Relaxed point defects in BeCN2 (I-42d)

Each is one defect in a periodic cell, named by the atoms that it adds and removes. Nearby atoms may have rearranged, and its site needn't be the most stable one. Unless it was free, the lattice is the bulk crystal's, which may come from another functional.

N in place of one Be atom (Be31C32N65, charge -1), loosely relaxed in r2SCAN:
128
Lattice="0 -7.4949 -6.9507 -7.4949 0 -6.9507 7.4949 0 -6.9507" pbc="T T T"
N -0.969 -6.729 -18.24
Be -1.869 -5.618 -17.374
N -2.973 -6.556 -16.503
N 0.765 -6.561 -16.526
N -0.764 -4.69 -16.518
Be 1.864 -7.493 -15.656
C 0.001 -5.622 -15.653
C -3.734 -5.622 -15.63
C 3.725 -5.614 -15.649
Be -1.86 -3.746 -15.647
N -4.642 -6.384 -14.763
N -0.929 -6.393 -14.772
N 2.792 -6.39 -14.78
N 0.935 -4.851 -14.776
N -2.792 -4.844 -14.77
N -0.937 -2.637 -14.768
Be 3.714 -7.491 -13.9
C -1.863 -5.619 -13.9
C 1.863 -5.619 -13.902
C 5.504 -5.576 -13.883
Be 0.002 -3.741 -13.901
Be 3.741 -3.742 -13.886
N 7.035 -7.237 -13.761
C -5.536 -5.64 -13.844
N -1.179 -0.817 -13.124
N -2.629 -6.558 -13.028
N 1.096 -6.557 -13.027
N 4.757 -6.529 -12.998
N -1.097 -4.679 -13.03
N 2.628 -4.685 -13.021
N -4.774 -4.609 -13.031
N -2.631 -2.778 -13.034
N 1.114 -2.819 -13.042
N -6.13 -6.441 -12.911
Be 7.473 -5.797 -12.327
C -5.557 -7.466 -12.199
Be -0.002 -5.62 -12.151
C 5.618 -3.755 -12.158
C -5.604 -3.743 -12.163
C -1.863 -3.732 -12.168
C 1.863 -3.746 -12.157
Be 0.028 -1.81 -12.239
C 5.544 -7.46 -12.13
Be -3.724 -5.609 -12.148
Be 3.701 -5.608 -12.122
N -4.62 -6.747 -11.263
N -0.931 -6.724 -11.283
N 2.785 -6.727 -11.264
N -6.559 -4.528 -11.328
N -2.786 -4.503 -11.289
N 0.928 -4.52 -11.277
N 4.672 -4.516 -11.282
N -4.676 -2.961 -11.284
N 2.804 -2.976 -11.292
N -0.926 -2.947 -11.319
N -2.837 -0.766 -11.281
N 0.936 -0.751 -11.328
Be -5.625 -5.632 -10.471
C -7.478 -3.768 -10.455
Be -1.869 -5.621 -10.414
Be 1.862 -5.626 -10.385
C -3.74 -3.74 -10.43
C 0.002 -3.736 -10.422
C 3.739 -3.746 -10.419
Be -5.621 -1.877 -10.396
Be -1.871 -1.867 -10.427
Be 1.86 -1.859 -10.444
Be 5.642 -1.883 -10.412
C -3.762 -0.002 -10.396
C -0.009 0 -10.446
N -4.521 -4.689 -9.581
N -6.726 -2.842 -9.58
N -2.961 -2.811 -9.566
N 0.768 -2.812 -9.553
N 4.508 -2.812 -9.557
N -0.768 -0.941 -9.559
N 2.975 -0.939 -9.565
N -2.974 -6.556 -9.548
N 0.757 -6.571 -9.51
N -0.774 -4.698 -9.53
N 2.975 -4.684 -9.542
N -4.509 -0.935 -9.538
C 0.011 -5.647 -8.656
Be -5.613 -3.754 -8.706
Be 1.859 -3.762 -8.665
Be -1.878 -3.745 -8.677
C -7.439 -1.875 -8.656
C -3.733 -1.888 -8.683
C -0.002 -1.876 -8.685
C 3.723 -1.877 -8.701
Be -1.867 -0.002 -8.686
Be 5.582 -0.027 -8.709
Be -5.641 -0.019 -8.611
N -6.445 -1.223 -7.892
N -1.134 -6.424 -7.765
N 0.925 -4.887 -7.783
N -2.865 -4.825 -7.825
N -4.631 -2.69 -7.825
N -0.931 -2.651 -7.81
N 2.801 -2.642 -7.822
N -2.793 -1.111 -7.822
N 0.933 -1.099 -7.824
N 4.648 -1.111 -7.842
Be 3.77 -3.715 -6.957
C -5.605 -1.9 -6.992
C 1.864 -1.872 -6.95
C 5.594 -1.869 -7.002
Be -3.73 -0.012 -6.951
Be -0.003 -3.772 -6.928
C -1.869 -1.877 -6.945
Be -0.001 -0.001 -6.946
N -1.151 -4.697 -6.092
N -2.64 -2.812 -6.074
N 1.107 -2.808 -6.082
N -4.815 -0.959 -6.1
N -1.094 -0.942 -6.075
N 2.631 -0.933 -6.077
Be -3.743 -1.874 -5.21
Be 0.004 -1.882 -5.2
Be 3.737 -1.867 -5.206
C -1.863 -0.004 -5.203
C 1.861 -0.001 -5.195
N -0.938 -2.991 -4.349
N -2.788 -0.781 -4.331
N 0.933 -0.773 -4.326
C -3.727 -0.002 -3.464
C -0.003 -0.005 -3.448
N -0.751 -0.937 -2.585

N in place of one Be atom (Be31C32N65, charge -3), loosely relaxed in r2SCAN:
128
Lattice="0 -7.4949 -6.9507 -7.4949 0 -6.9507 7.4949 0 -6.9507" pbc="T T T"
N -0.994 -6.778 -18.331
C -0.012 -7.485 -17.446
N -2.966 -6.531 -16.524
N 0.753 -6.543 -16.543
N -0.769 -4.688 -16.538
Be -1.863 -7.479 -15.667
Be 1.859 -7.475 -15.673
C -0.005 -5.611 -15.671
Be -5.635 -7.471 -15.574
C -3.72 -5.603 -15.645
Be -1.844 -3.731 -15.641
Be 5.719 -7.49 -15.483
N -4.632 -6.352 -14.776
N -0.934 -6.384 -14.78
N 2.785 -6.38 -14.783
N -2.79 -4.832 -14.778
N 0.926 -4.84 -14.775
N -0.966 -2.638 -14.708
Be -3.733 -7.484 -13.91
Be -0.001 -7.479 -13.904
Be 3.721 -7.473 -13.906
C -5.554 -5.586 -13.852
C -1.866 -5.611 -13.903
C 1.863 -5.608 -13.906
Be -0.006 -3.721 -13.879
N -0.296 -0.654 -13.411
Be 7.298 -6.646 -13.153
N -6.188 -6.474 -13.009
N -2.634 -6.546 -13.027
N 1.091 -6.546 -13.027
N 4.777 -6.529 -13.035
N -1.106 -4.688 -13.021
N 2.645 -4.684 -13.031
N -4.801 -4.621 -13.008
N -2.744 -2.889 -13.002
N 1.147 -2.827 -13.049
N -1.44 -1.1 -12.837
Be 0.116 -1.724 -12.325
C -5.569 -7.447 -12.199
C 1.883 -3.736 -12.174
C -1.862 -7.477 -12.145
C 1.859 -7.476 -12.139
Be -3.732 -5.598 -12.14
Be 0 -5.606 -12.146
Be 3.728 -5.605 -12.149
C -1.885 -3.765 -12.137
C -5.627 -3.728 -12.122
N -4.623 -6.713 -11.277
N -0.931 -6.703 -11.268
N 2.776 -6.698 -11.267
N -6.524 -4.47 -11.293
N -2.802 -4.53 -11.255
N 0.943 -4.506 -11.291
N 4.678 -4.496 -11.301
N -0.933 -2.987 -11.307
N 2.819 -2.961 -11.296
N -4.68 -2.944 -11.25
N 0.991 -0.732 -11.283
N -2.926 -0.762 -11.23
Be -5.659 -5.606 -10.495
Be 5.668 -5.621 -10.508
Be -1.867 -1.867 -10.464
C -3.714 -7.475 -10.402
C 0.002 -7.469 -10.371
C 3.711 -7.48 -10.383
Be -1.863 -5.613 -10.371
Be 1.859 -5.598 -10.391
C -3.747 -3.736 -10.411
C -0.009 -3.73 -10.439
C 3.756 -3.73 -10.429
Be -5.633 -1.858 -10.356
Be 1.874 -1.844 -10.437
N -4.525 -4.686 -9.569
N 2.991 -4.66 -9.554
N -6.747 -2.829 -9.56
N -2.959 -2.795 -9.564
N 0.77 -2.79 -9.567
N 4.522 -2.796 -9.553
N -0.77 -0.928 -9.586
N 2.99 -0.923 -9.558
N -2.951 -6.557 -9.502
N 0.764 -6.524 -9.508
N -0.756 -4.648 -9.541
N -4.512 -0.902 -9.524
C -3.761 -5.6 -8.689
Be -5.621 -3.743 -8.703
Be -1.874 -3.719 -8.681
Be 1.87 -3.729 -8.682
C -3.727 -1.867 -8.688
C -0.004 -1.857 -8.701
C 3.741 -1.857 -8.689
C -0.003 -5.564 -8.623
C -7.439 -1.848 -8.64
N -6.369 -1.221 -7.982
N -0.961 -6.233 -7.761
N -2.867 -4.799 -7.832
N 0.97 -4.808 -7.786
N -4.613 -2.678 -7.831
N -0.924 -2.627 -7.812
N 2.799 -2.628 -7.821
N -2.785 -1.081 -7.833
N 0.933 -1.079 -7.831
N 4.645 -1.12 -7.801
C -1.913 -5.503 -6.95
Be 3.727 -3.757 -6.955
C -5.586 -1.882 -7.011
Be 0.009 -3.76 -6.884
Be -3.74 -3.727 -6.941
C -1.867 -1.85 -6.949
C 1.862 -1.856 -6.945
C 5.474 -1.944 -6.892
N -1.167 -4.616 -6.103
N -2.649 -2.765 -6.078
N 1.107 -2.775 -6.064
N -4.804 -0.943 -6.103
N -1.09 -0.914 -6.072
N 2.631 -0.918 -6.07
C -1.872 -3.728 -5.223
Be 0.003 -1.859 -5.187
Be 3.695 -1.882 -5.174
Be -3.739 -1.847 -5.21
C 5.454 -0.034 -5.147
N -0.938 -2.963 -4.347
N -2.782 -0.759 -4.322
N 0.932 -0.749 -4.309
C 0.028 -3.763 -3.52
Be -1.841 -1.857 -3.44
N -0.748 -0.911 -2.554

N in place of one Be atom (Be31C32N65, charge +2, atomic moments summing to 0.8 μB), loosely relaxed in r2SCAN:
128
Lattice="0 -7.4949 -6.9507 -7.4949 0 -6.9507 7.4949 0 -6.9507" pbc="T T T"
N -0.945 -6.685 -18.197
C -3.74 -7.489 -17.372
Be 1.868 -5.625 -17.366
C -0.009 -7.487 -17.341
Be -1.889 -5.594 -17.328
N -2.986 -6.554 -16.49
N 0.768 -6.558 -16.494
N -0.766 -4.673 -16.49
Be -1.879 -7.494 -15.619
Be 1.87 -7.494 -15.622
C -0.001 -5.621 -15.626
C 3.749 -5.63 -15.637
Be -1.883 -3.757 -15.638
N -4.714 -6.398 -14.769
N -0.94 -6.387 -14.762
N 2.82 -6.391 -14.764
N -2.821 -4.851 -14.759
N 0.945 -4.856 -14.771
N -0.911 -2.633 -14.777
Be -0.003 -7.494 -13.893
Be 3.74 -7.493 -13.882
C -1.876 -5.623 -13.897
C 1.877 -5.622 -13.896
Be 0.01 -3.766 -13.901
Be 3.755 -3.754 -13.885
C 1.889 -1.914 -13.899
N 7.331 -7.319 -13.821
C 5.574 -5.591 -13.826
N -2.584 -2.754 -13.052
N -0.994 -0.763 -13.052
N -6.541 -6.555 -13.034
N -2.646 -6.561 -13.033
N 1.109 -6.556 -13.031
N 4.833 -6.533 -12.99
N -4.908 -4.727 -13.045
N -1.103 -4.681 -13.038
N 2.642 -4.682 -13.024
N 1.103 -2.817 -13.037
C 1.872 -7.492 -12.162
Be -3.764 -5.637 -12.179
Be 0 -5.625 -12.166
C 1.874 -3.751 -12.155
C -1.853 -3.743 -12.175
Be 0.037 -1.878 -12.151
Be 3.744 -1.875 -12.153
C 5.622 -7.409 -12.107
Be 3.721 -5.603 -12.128
Be 7.447 -5.562 -12.091
C 5.606 -3.727 -12.139
C 1.832 -0.073 -12.142
N -4.729 -6.735 -11.321
N -0.939 -6.729 -11.3
N 2.811 -6.73 -11.285
N -6.562 -4.514 -11.286
N -2.811 -4.513 -11.325
N 0.935 -4.521 -11.29
N 4.677 -4.506 -11.275
N -4.672 -2.986 -11.325
N -0.931 -2.968 -11.304
N 2.802 -2.974 -11.287
N -2.777 -0.756 -11.305
N 0.92 -0.786 -11.268
Be -1.878 -5.625 -10.447
Be 1.884 -5.618 -10.426
C -3.74 -3.752 -10.442
C 0.008 -3.748 -10.427
C 3.741 -3.74 -10.417
C 7.489 -3.744 -10.422
Be -1.866 -1.872 -10.416
Be 1.87 -1.887 -10.4
Be 5.614 -1.871 -10.423
C 3.735 -0.011 -10.431
N -2.978 -6.559 -9.563
N 0.773 -6.569 -9.551
N -4.503 -4.693 -9.566
N -6.718 -2.822 -9.578
N -2.968 -2.822 -9.566
N -4.497 -0.949 -9.577
N 2.972 -0.936 -9.551
N -0.774 -4.714 -9.546
N 2.972 -4.679 -9.549
N 0.757 -2.816 -9.549
N 4.51 -2.806 -9.549
N -0.773 -0.934 -9.543
C 0.057 -5.62 -8.725
C 3.736 -5.616 -8.683
Be -5.611 -3.767 -8.699
Be -1.868 -3.751 -8.68
Be 1.876 -3.727 -8.693
C -3.734 -1.884 -8.694
C -0.007 -1.872 -8.675
C 3.736 -1.877 -8.691
Be -5.596 -0.009 -8.715
Be 5.6 -0.033 -8.713
N -6.438 -1.215 -7.932
N -2.791 -4.869 -7.812
N 0.917 -4.85 -7.842
N -4.666 -2.666 -7.828
N -0.945 -2.643 -7.814
N 2.809 -2.64 -7.809
N -2.822 -1.109 -7.814
N 0.933 -1.105 -7.813
N 4.694 -1.1 -7.827
N -0.947 -6.439 -7.703
C 1.841 -5.604 -7.014
C 5.627 -1.901 -7.047
Be -0.02 -3.731 -6.945
Be 3.74 -3.746 -6.945
C -1.881 -1.871 -6.945
C 1.866 -1.87 -6.945
Be -3.757 0 -6.942
N -1.124 -4.67 -6.056
N -2.651 -2.806 -6.073
N 1.099 -2.815 -6.084
N -4.887 -0.937 -6.086
N -1.112 -0.939 -6.08
N 2.64 -0.936 -6.078
C 1.855 -3.752 -5.217
Be -0.005 -1.87 -5.212
Be 3.762 -1.855 -5.224
C -1.878 -0.004 -5.217
N -0.943 -2.969 -4.335
N -2.822 -0.767 -4.344
N 0.938 -0.769 -4.346
Be 1.887 -1.881 -3.499
C 0 -0.002 -3.491
N -0.757 -0.928 -2.604
C 0.013 -1.89 -1.772

N in place of one Be atom (Be31C32N65, charge -2, atomic moments summing to 0.8 μB), loosely relaxed in r2SCAN:
128
Lattice="0 -7.4949 -6.9507 -7.4949 0 -6.9507 7.4949 0 -6.9507" pbc="T T T"
N -0.988 -6.77 -18.348
C -0.008 -7.488 -17.434
N -2.965 -6.539 -16.53
N 0.749 -6.539 -16.545
N -0.763 -4.682 -16.54
Be -1.866 -7.479 -15.661
Be 1.857 -7.473 -15.676
C -0.005 -5.609 -15.671
Be -1.848 -3.738 -15.651
Be -5.641 -7.465 -15.57
C -3.72 -5.607 -15.648
Be 5.667 -7.474 -15.543
N -4.632 -6.355 -14.773
N -0.934 -6.382 -14.782
N 2.784 -6.377 -14.791
N -2.79 -4.834 -14.782
N 0.928 -4.838 -14.78
N -0.953 -2.634 -14.726
Be -3.73 -7.483 -13.907
Be -0.002 -7.479 -13.907
Be 3.707 -7.473 -13.916
C -1.865 -5.609 -13.907
C 1.863 -5.609 -13.91
Be 0.001 -3.733 -13.887
C -5.544 -5.585 -13.846
N -0.184 -0.669 -13.241
Be 7.31 -6.578 -13.051
N -6.168 -6.464 -12.986
N -2.631 -6.542 -13.028
N 1.092 -6.544 -13.032
N 4.754 -6.517 -13.035
N -1.104 -4.68 -13.026
N 2.646 -4.687 -13.032
N -4.792 -4.612 -13.012
N -2.722 -2.865 -13.023
N 1.155 -2.841 -13.041
N -1.43 -1.05 -12.919
C -1.861 -7.478 -12.151
C -5.551 -7.443 -12.18
C -1.882 -3.75 -12.152
C 1.891 -3.749 -12.167
Be 0.155 -1.837 -12.221
C 1.855 -7.477 -12.145
C 5.445 -7.493 -12.125
Be -3.724 -5.59 -12.142
Be -0.001 -5.608 -12.149
Be 3.717 -5.598 -12.143
C -5.624 -3.723 -12.129
N -4.616 -6.712 -11.273
N -0.932 -6.704 -11.272
N 2.776 -6.703 -11.269
N -6.52 -4.461 -11.291
N -2.795 -4.511 -11.264
N 0.941 -4.513 -11.286
N 4.677 -4.498 -11.301
N -0.927 -2.965 -11.311
N 2.82 -2.97 -11.294
N -4.675 -2.937 -11.261
N -2.913 -0.762 -11.255
N 1.001 -0.735 -11.259
Be -5.656 -5.599 -10.494
Be 5.666 -5.615 -10.506
C -3.714 -7.476 -10.407
C -0.001 -7.474 -10.383
C 3.709 -7.481 -10.393
Be -1.863 -5.607 -10.384
Be 1.858 -5.605 -10.386
C -3.747 -3.727 -10.416
C -0.003 -3.734 -10.426
C 3.757 -3.734 -10.427
Be -5.632 -1.857 -10.377
Be -1.876 -1.861 -10.448
Be 1.886 -1.852 -10.421
N -4.522 -4.677 -9.572
N 2.99 -4.665 -9.553
N -6.745 -2.81 -9.554
N -2.965 -2.79 -9.558
N 0.768 -2.796 -9.562
N 4.522 -2.798 -9.556
N -0.771 -0.926 -9.584
N 2.992 -0.923 -9.559
N -2.954 -6.551 -9.516
N 0.758 -6.535 -9.508
N -0.762 -4.661 -9.53
N -4.526 -0.905 -9.523
C -3.763 -5.597 -8.696
Be -5.625 -3.739 -8.707
Be -1.875 -3.723 -8.675
Be 1.868 -3.738 -8.676
C -7.462 -1.851 -8.657
C -3.737 -1.86 -8.687
C -0.005 -1.859 -8.696
C 3.736 -1.86 -8.698
C -0.002 -5.596 -8.616
N -6.456 -1.169 -7.911
N -2.862 -4.808 -7.835
N 0.964 -4.826 -7.781
N -4.644 -2.659 -7.831
N -0.927 -2.627 -7.813
N 2.8 -2.628 -7.827
N -2.793 -1.083 -7.831
N 0.932 -1.081 -7.835
N 4.646 -1.116 -7.818
N -0.963 -6.307 -7.731
Be 3.733 -3.748 -6.964
C -5.592 -1.882 -6.985
C -1.869 -1.853 -6.952
C 1.861 -1.856 -6.952
C -1.931 -5.531 -6.944
Be 0.005 -3.766 -6.889
Be -3.747 -3.726 -6.945
C 5.501 -1.936 -6.935
N -1.168 -4.639 -6.108
N -2.65 -2.773 -6.084
N 1.108 -2.778 -6.072
N -4.81 -0.946 -6.097
N -1.094 -0.915 -6.078
N 2.627 -0.916 -6.078
C -1.872 -3.737 -5.227
Be -3.736 -1.855 -5.209
Be 0 -1.861 -5.2
Be 3.698 -1.877 -5.192
N -0.938 -2.966 -4.356
N -2.784 -0.758 -4.329
N 0.929 -0.753 -4.318
C 0.029 -3.757 -3.526
Be -1.849 -1.863 -3.457
N -0.763 -0.914 -2.567

Be in place of one N atom (Be33C32N63, charge +1), loosely relaxed in r2SCAN:
128
Lattice="0 -7.4949 -6.9507 -7.4949 0 -6.9507 7.4949 0 -6.9507" pbc="T T T"
N -0.897 -6.746 -18.281
Be 1.874 -5.633 -17.354
N -2.949 -6.555 -16.535
N 0.759 -6.564 -16.491
N -0.763 -4.681 -16.512
Be -1.875 -7.491 -15.629
Be 5.595 -7.492 -15.644
C -0.003 -5.623 -15.63
C 3.742 -5.615 -15.624
Be -1.866 -3.747 -15.643
Be 1.87 -3.747 -15.627
N -0.942 -6.387 -14.763
N 2.809 -6.385 -14.76
N -4.667 -6.343 -14.832
N -2.799 -4.843 -14.782
N 0.932 -4.848 -14.764
N -0.927 -2.638 -14.766
Be -3.708 -7.474 -13.912
Be -0.002 -7.491 -13.896
C -1.875 -5.614 -13.901
C 1.87 -5.616 -13.894
C 5.609 -5.606 -13.891
Be 0.002 -3.749 -13.889
Be 3.745 -3.742 -13.888
C -1.898 -1.9 -13.895
C 1.893 -1.887 -13.871
Be -5.857 -6.993 -13.412
N -4.871 -4.673 -13.053
N -2.651 -6.55 -13.029
N 1.103 -6.553 -13.03
N 4.852 -6.555 -13.03
N -1.114 -4.68 -13.03
N 2.638 -4.676 -13.025
N -2.654 -2.825 -13.034
N 1.109 -2.801 -13.022
N -1.128 -0.962 -13.015
C -1.876 -7.491 -12.159
C 1.87 -7.491 -12.165
Be -3.785 -5.632 -12.158
Be -0.004 -5.615 -12.16
Be 3.745 -5.613 -12.159
C -1.89 -3.757 -12.157
C 1.873 -3.742 -12.152
Be 7.452 -5.58 -12.133
Be -0.004 -1.891 -12.125
C 1.825 -0.086 -11.953
N -0.944 -6.72 -11.296
N 2.812 -6.725 -11.298
N -6.548 -4.533 -11.307
N -2.833 -4.525 -11.295
N 0.933 -4.509 -11.29
N 4.699 -4.508 -11.304
N -4.695 -2.978 -11.295
N -0.956 -2.98 -11.292
N 2.813 -2.966 -11.29
N -2.81 -0.768 -11.299
N -4.695 -6.765 -11.234
N 0.922 -0.854 -11.168
C -0.004 -7.48 -10.435
C 3.756 -7.49 -10.437
Be -1.887 -5.616 -10.429
Be 1.881 -5.609 -10.433
Be 5.642 -5.616 -10.442
C -3.76 -3.747 -10.425
C -0.017 -3.742 -10.425
C 3.762 -3.739 -10.436
C 7.493 -3.747 -10.425
Be -1.888 -1.877 -10.415
Be 1.875 -1.906 -10.358
C -0.009 -0.03 -10.387
C 3.76 -0.005 -10.387
N 0.761 -6.546 -9.566
N -0.792 -4.683 -9.569
N 3.005 -4.673 -9.582
N -2.992 -2.809 -9.553
N 0.741 -2.814 -9.552
N 4.528 -2.807 -9.556
N -4.513 -0.932 -9.566
N -2.972 -6.55 -9.536
N -4.521 -4.681 -9.548
N -6.721 -2.794 -9.544
N -0.795 -0.936 -9.537
N 2.996 -0.943 -9.528
Be 1.899 -7.463 -8.747
C -0.003 -5.585 -8.714
C 3.791 -5.603 -8.733
Be -1.887 -3.74 -8.685
Be 1.875 -3.719 -8.732
C -3.755 -1.868 -8.686
C -0.015 -1.875 -8.681
C 3.751 -1.878 -8.678
C 7.469 -1.864 -8.7
Be 1.873 -0.002 -8.673
N 0.924 -4.773 -7.913
N -0.922 -6.361 -7.795
N -2.815 -4.844 -7.808
N -4.694 -2.636 -7.812
N -0.951 -2.638 -7.816
N 2.809 -2.647 -7.825
N -2.822 -1.099 -7.816
N 0.93 -1.105 -7.819
N 4.687 -1.111 -7.808
N -6.523 -1.039 -7.761
C 1.834 -5.508 -7.081
Be 7.234 -0.132 -7.092
Be 3.74 -3.752 -6.958
Be -0.001 -3.723 -6.97
C 1.868 -1.874 -6.954
C -1.876 -1.866 -6.948
Be 3.738 0 -6.941
N -1.098 -4.678 -6.089
N -2.637 -2.802 -6.077
N 1.102 -2.808 -6.085
N -4.846 -0.935 -6.065
N -1.109 -0.932 -6.079
N 2.637 -0.938 -6.081
C -1.867 -3.734 -5.213
C 1.877 -3.748 -5.228
Be -3.726 -1.87 -5.194
Be 0.003 -1.867 -5.214
Be 3.738 -1.878 -5.213
C 5.612 -0.003 -5.209
N -0.928 -2.973 -4.342
N -2.804 -0.765 -4.33
N 0.933 -0.762 -4.342
Be -1.874 -1.872 -3.473
Be 1.872 -1.869 -3.48
N -0.774 -0.922 -2.596

Be in place of one N atom (Be33C32N63, charge +3), loosely relaxed in r2SCAN:
128
Lattice="0 -7.4949 -6.9507 -7.4949 0 -6.9507 7.4949 0 -6.9507" pbc="T T T"
N -0.9 -6.734 -18.284
Be 1.859 -5.616 -17.352
C -0.01 -7.489 -17.339
N -2.966 -6.557 -16.515
N 0.761 -6.557 -16.498
N -0.769 -4.68 -16.506
Be -1.866 -7.491 -15.632
Be 1.872 -7.488 -15.616
Be 5.592 -7.492 -15.638
C -0.003 -5.618 -15.625
C 3.735 -5.613 -15.624
Be 1.864 -3.751 -15.628
N -4.724 -6.361 -14.762
N -0.94 -6.386 -14.765
N 2.806 -6.383 -14.762
N -2.82 -4.857 -14.775
N 0.932 -4.848 -14.766
N -0.93 -2.628 -14.769
Be -3.638 -7.483 -13.886
Be 0.001 -7.487 -13.891
Be 3.73 -7.49 -13.889
C -1.863 -5.614 -13.9
C 1.869 -5.617 -13.893
C 5.597 -5.605 -13.89
Be -0.004 -3.756 -13.899
Be 3.747 -3.751 -13.887
C 1.875 -1.933 -13.877
Be -5.711 -7.244 -13.783
N 1.103 -6.552 -13.029
N 4.847 -6.553 -13.028
N -2.636 -6.545 -13.022
N -4.889 -4.693 -13.034
N -1.112 -4.677 -13.034
N 2.637 -4.677 -13.024
N -2.656 -2.822 -13.033
N 1.104 -2.81 -13.022
N -1.138 -0.96 -13.014
C -1.863 -7.488 -12.151
C 1.867 -7.489 -12.165
Be -3.755 -5.622 -12.16
Be -0.001 -5.616 -12.164
Be 3.739 -5.615 -12.159
C -1.887 -3.754 -12.159
C 1.871 -3.757 -12.154
Be 7.387 -5.522 -12.095
Be -0.024 -1.904 -12.147
Be 3.813 -1.898 -12.119
C 1.942 -0.159 -11.934
N -4.715 -6.752 -11.273
N -0.943 -6.717 -11.292
N 2.809 -6.723 -11.293
N -6.558 -4.521 -11.305
N -2.83 -4.52 -11.294
N 0.932 -4.511 -11.29
N 4.686 -4.507 -11.294
N -4.698 -2.978 -11.295
N -0.952 -2.984 -11.29
N 2.811 -2.97 -11.292
N -2.811 -0.762 -11.295
N 0.917 -0.791 -11.264
C -0.009 -7.48 -10.442
C 3.751 -7.491 -10.443
Be -1.882 -5.611 -10.424
Be 1.873 -5.611 -10.441
Be 5.628 -5.606 -10.429
C -3.76 -3.745 -10.422
C -0.012 -3.747 -10.425
C 3.758 -3.742 -10.426
C 7.481 -3.74 -10.419
Be -1.885 -1.875 -10.418
Be 1.902 -1.921 -10.368
Be 5.618 -1.876 -10.414
C 3.781 -0.008 -10.375
N 0.754 -6.546 -9.564
N -4.525 -4.682 -9.554
N -0.779 -4.682 -9.554
N 2.988 -4.686 -9.56
N -2.993 -2.805 -9.551
N 0.752 -2.803 -9.556
N -4.508 -0.932 -9.565
N -0.778 -0.927 -9.553
N -2.979 -6.549 -9.542
N -6.731 -2.786 -9.543
N 4.517 -2.808 -9.55
N 2.986 -0.934 -9.541
Be 1.881 -7.486 -8.83
C -0.009 -5.602 -8.704
C 3.802 -5.599 -8.737
Be -1.886 -3.738 -8.684
Be 1.887 -3.708 -8.712
Be 5.624 -3.745 -8.689
C -3.752 -1.869 -8.687
C -0.009 -1.861 -8.677
C 3.747 -1.877 -8.672
C 7.437 -1.872 -8.722
N -0.925 -6.366 -7.791
N -2.817 -4.845 -7.813
N 0.913 -4.803 -7.842
N -4.694 -2.636 -7.801
N -0.947 -2.629 -7.819
N 2.803 -2.644 -7.814
N -2.819 -1.1 -7.814
N 0.932 -1.099 -7.817
N 4.677 -1.107 -7.81
N -6.507 -1.031 -7.743
Be 7.242 -0.112 -7.051
C 1.884 -5.457 -7.047
Be 3.758 -3.737 -6.958
Be -0.019 -3.706 -6.949
C -1.868 -1.864 -6.944
C 1.864 -1.864 -6.945
C 5.589 -1.892 -6.947
N -1.118 -4.667 -6.086
N -2.638 -2.8 -6.077
N 1.098 -2.803 -6.08
N -1.107 -0.928 -6.074
N 2.633 -0.934 -6.078
N -4.857 -0.911 -6.037
C -1.879 -3.729 -5.205
C 1.86 -3.728 -5.213
Be -0.001 -1.861 -5.207
Be 3.734 -1.872 -5.21
C 5.601 0 -5.209
N -0.938 -2.967 -4.337
N -2.809 -0.758 -4.327
N 0.93 -0.76 -4.337
Be 1.869 -1.87 -3.486
N -0.779 -0.918 -2.595
